Relaxed structures: In0.3125Ga0.6875As0.75Sb0.25/In0.25Al0.75As0.75Sb0.25 on InP(001)

Each layer is strained to the substrate's lattice, and an alloy is one quasirandom cell.

A superlattice of the two layers (Al20As35Ga15In13Sb13), relaxed in r2SCAN:
96
Lattice="8.3226 0 0 0 8.3226 0 0 0 35.4165" pbc="T T T"
Ga 4.142 4.157 0.547
Ga 4.167 8.316 0.526
Ga 0.056 4.188 0.771
In 8.296 8.289 0.8
As 2.259 0.011 2.046
As 2.159 4.138 2.042
As 6.043 8.246 2.139
Sb 6.188 4.233 2.204
In 2.242 6.253 3.59
In 2.17 2.051 3.671
Ga 6.059 6.369 3.702
In 6.173 1.953 3.781
Sb 8.252 6.393 5.112
As 0.035 1.894 5.21
As 4.216 6.298 5.314
As 4.141 2.047 5.401
In 8.313 4.079 6.595
Ga 4.18 4.19 6.618
Ga 0.01 0.048 6.829
Ga 4.161 -0.001 6.811
As 2.088 0.007 8.207
As 6.243 0.019 8.225
Sb 2.173 4.173 8.251
Sb 6.157 4.159 8.273
Ga 2.125 1.974 9.692
Ga 6.21 1.988 9.716
Ga 6.222 6.349 9.7
Ga 2.108 6.365 9.683
As 0.011 2.105 11.017
As 0.019 6.227 11.002
As 4.162 2.004 11.118
As 4.148 6.319 11.108
Ga 0.079 4.176 12.368
Ga 4.088 4.154 12.384
Ga 4.169 0.005 12.58
In 8.296 8.315 12.587
As 2.083 4.139 13.811
Sb 6.243 4.227 13.869
As 2.177 0.028 13.985
As 6.128 8.262 14.076
In 2.168 6.204 15.433
In 2.086 2.12 15.533
Ga 6.141 6.27 15.487
In 6.238 2.066 15.594
As 4.245 6.207 17.03
Sb 8.235 6.245 17.042
As 4.151 2.119 17.146
As 0.006 2.094 17.173
Al 4.247 8.299 18.367
Al 4.175 4.187 18.478
Al 8.214 0.078 18.567
Al 8.308 4.099 18.584
As 6.149 0 19.935
As 2.118 4.181 19.901
As 6.201 4.161 19.898
Sb 2.149 8.295 19.937
Al 6.107 2.112 21.274
Al 6.135 6.206 21.303
Al 2.216 2.192 21.356
Al 2.188 6.121 21.429
Sb 8.297 2.029 22.729
As 4.192 2.219 22.799
As 4.202 6.094 22.847
Sb 8.284 6.28 22.838
In 4.228 0.017 24.245
Al 8.197 0.04 24.411
Al 4.186 4.124 24.371
In 8.32 4.106 24.522
Sb 2.012 0.085 25.896
As 6.276 0.105 25.901
As 2.223 4.057 25.91
As 6.112 4.056 25.897
Al 6.225 2.104 27.362
In 6.232 6.225 27.353
Al 2.103 2.17 27.473
In 2.095 6.155 27.473
As 4.203 2.093 28.801
As 8.285 2.134 28.804
As 4.207 6.231 28.986
As 8.281 6.202 28.989
Al 4.258 0.042 30.194
Al 8.213 0.041 30.204
Al 4.191 4.12 30.245
Al 8.291 4.126 30.323
As 2.128 4.126 31.626
Sb 2.091 0.027 31.661
As 6.216 0.021 31.68
As 6.195 4.134 31.671
Al 6.134 6.218 33.03
Al 6.14 2.096 33.069
Al 2.188 2.189 33.15
Al 2.201 6.127 33.072
Sb 0.002 6.15 34.5
As 4.172 6.223 34.541
As 4.188 2.089 34.571
Sb 8.3 2.167 34.576
